Relaxed point defects in Cu2AlGaTe4 (Pmn21)

Each is one defect in a periodic cell, named by the atoms that it adds and removes. Nearby atoms may have rearranged, and its site needn't be the most stable one. Unless it was free, the lattice is the bulk crystal's, which may come from another functional.

One interstitial H atom (Al6Cu12Ga6HTe24, charge +1), relaxed in r2SCAN:
49
Lattice="0 7.3729 -7.0162 8.462 0 -7.0162 -8.462 -7.3729 -7.0162" pbc="T T T"
Te 2.067 2.165 -18.586
Te -0.028 -1.385 -18.447
Ga -0.201 1.045 -17.531
Te -2.129 -2.513 -14.968
Te 2.09 -2.501 -14.951
Te 6.325 4.858 -14.963
Te -0.041 -6.089 -14.932
Te -4.249 1.296 -14.949
Te -0.027 1.3 -14.917
Te 4.227 1.303 -14.924
Cu -2.143 -4.932 -14.051
Ga -4.249 -1.18 -14.084
Al -0.033 -1.18 -14.076
Cu 2.099 2.426 -14.06
Cu -2.146 2.444 -14.047
Te -2.17 -4.871 -11.483
Te -2.133 2.507 -11.478
Te 2.092 2.498 -11.485
Te 6.313 2.501 -11.47
Te -4.266 -1.35 -11.417
Te -0.087 -1.295 -11.428
Te 4.261 -1.295 -11.414
Te 4.216 6.057 -11.405
H 2.007 -3.64 -10.771
Al -4.279 -6.208 -10.576
Al 4.215 1.192 -10.564
Cu -6.374 -2.479 -10.507
Cu -2.161 -2.468 -10.502
Al -4.12 1.089 -10.515
Ga -0.014 1.196 -10.546
Cu 2.101 4.925 -10.536
Cu 6.31 4.909 -10.519
Cu 2.084 -1.972 -10.356
Te 2.101 4.859 -7.961
Te -2.139 -2.507 -7.938
Te 2.098 -2.494 -7.893
Te -0.015 1.301 -7.903
Te 4.203 1.308 -7.924
Cu -6.379 -4.918 -7.094
Al -0.022 6.179 -7.069
Ga -4.257 -1.174 -7.046
Al -0.044 -1.163 -7.031
Ga 4.24 -1.151 -7.03
Cu -2.12 2.444 -7.015
Cu 2.094 2.448 -7.023
Te 2.073 2.488 -4.453
Te -0.016 -1.321 -4.394
Cu -2.116 -2.459 -3.488
Ga -0.041 1.16 -3.548

One interstitial H atom (Al6Cu12Ga6HTe24, charge -1), loosely relaxed in r2SCAN:
49
Lattice="0 7.3729 -7.0162 8.462 0 -7.0162 -8.462 -7.3729 -7.0162" pbc="T T T"
Te -0.082 -1.317 -18.335
Ga -0.012 1.169 -17.514
Te -0.101 -5.894 -15.025
Te -2.051 -2.501 -14.931
Te 2.174 -2.449 -14.914
Te -4.201 1.311 -14.948
Te -0.02 1.349 -14.874
Te 4.27 1.404 -14.935
Te 6.563 5.05 -14.895
Ga -4.18 -1.178 -14.091
Al 0.064 -1.142 -14.073
Cu 2.118 2.48 -14.05
Cu -2.209 -4.896 -13.984
Cu -2.128 2.525 -14
H -6.558 -0.173 -13.146
Te 2.095 2.512 -11.476
Te 6.298 2.542 -11.506
Te -2.139 -4.855 -11.431
Te 2.072 -4.836 -11.437
Te -4.247 -1.283 -11.413
Te -0.024 -1.268 -11.416
Te 4.236 -1.274 -11.402
Te -2.161 2.563 -11.434
Te 4.198 6.093 -11.429
Al -4.261 -6.181 -10.574
Al -4.266 1.204 -10.557
Ga -0.034 1.213 -10.557
Al 4.222 1.202 -10.56
Cu 2.096 4.944 -10.553
Cu -6.376 -2.359 -10.461
Cu -2.143 -2.409 -10.518
Cu 2.097 -2.372 -10.53
Cu 6.261 4.928 -10.476
Te 2.146 -2.471 -7.955
Te 2.189 4.839 -7.992
Te -2.111 -2.437 -7.94
Te -0.014 1.333 -7.904
Te 4.202 1.301 -7.922
Ga 4.34 -1.192 -7.084
Al 0.026 -1.145 -7.058
Cu -2.091 2.623 -7.077
Ga -4.237 -1.069 -7.049
Cu 2.108 2.443 -7.01
Al 0.522 6.554 -6.842
Cu -6.399 -6.05 -6.669
Te -0.015 -1.278 -4.415
Te 2.102 2.557 -4.448
Ga -0.032 1.218 -3.592
Cu -2.126 -2.385 -3.414
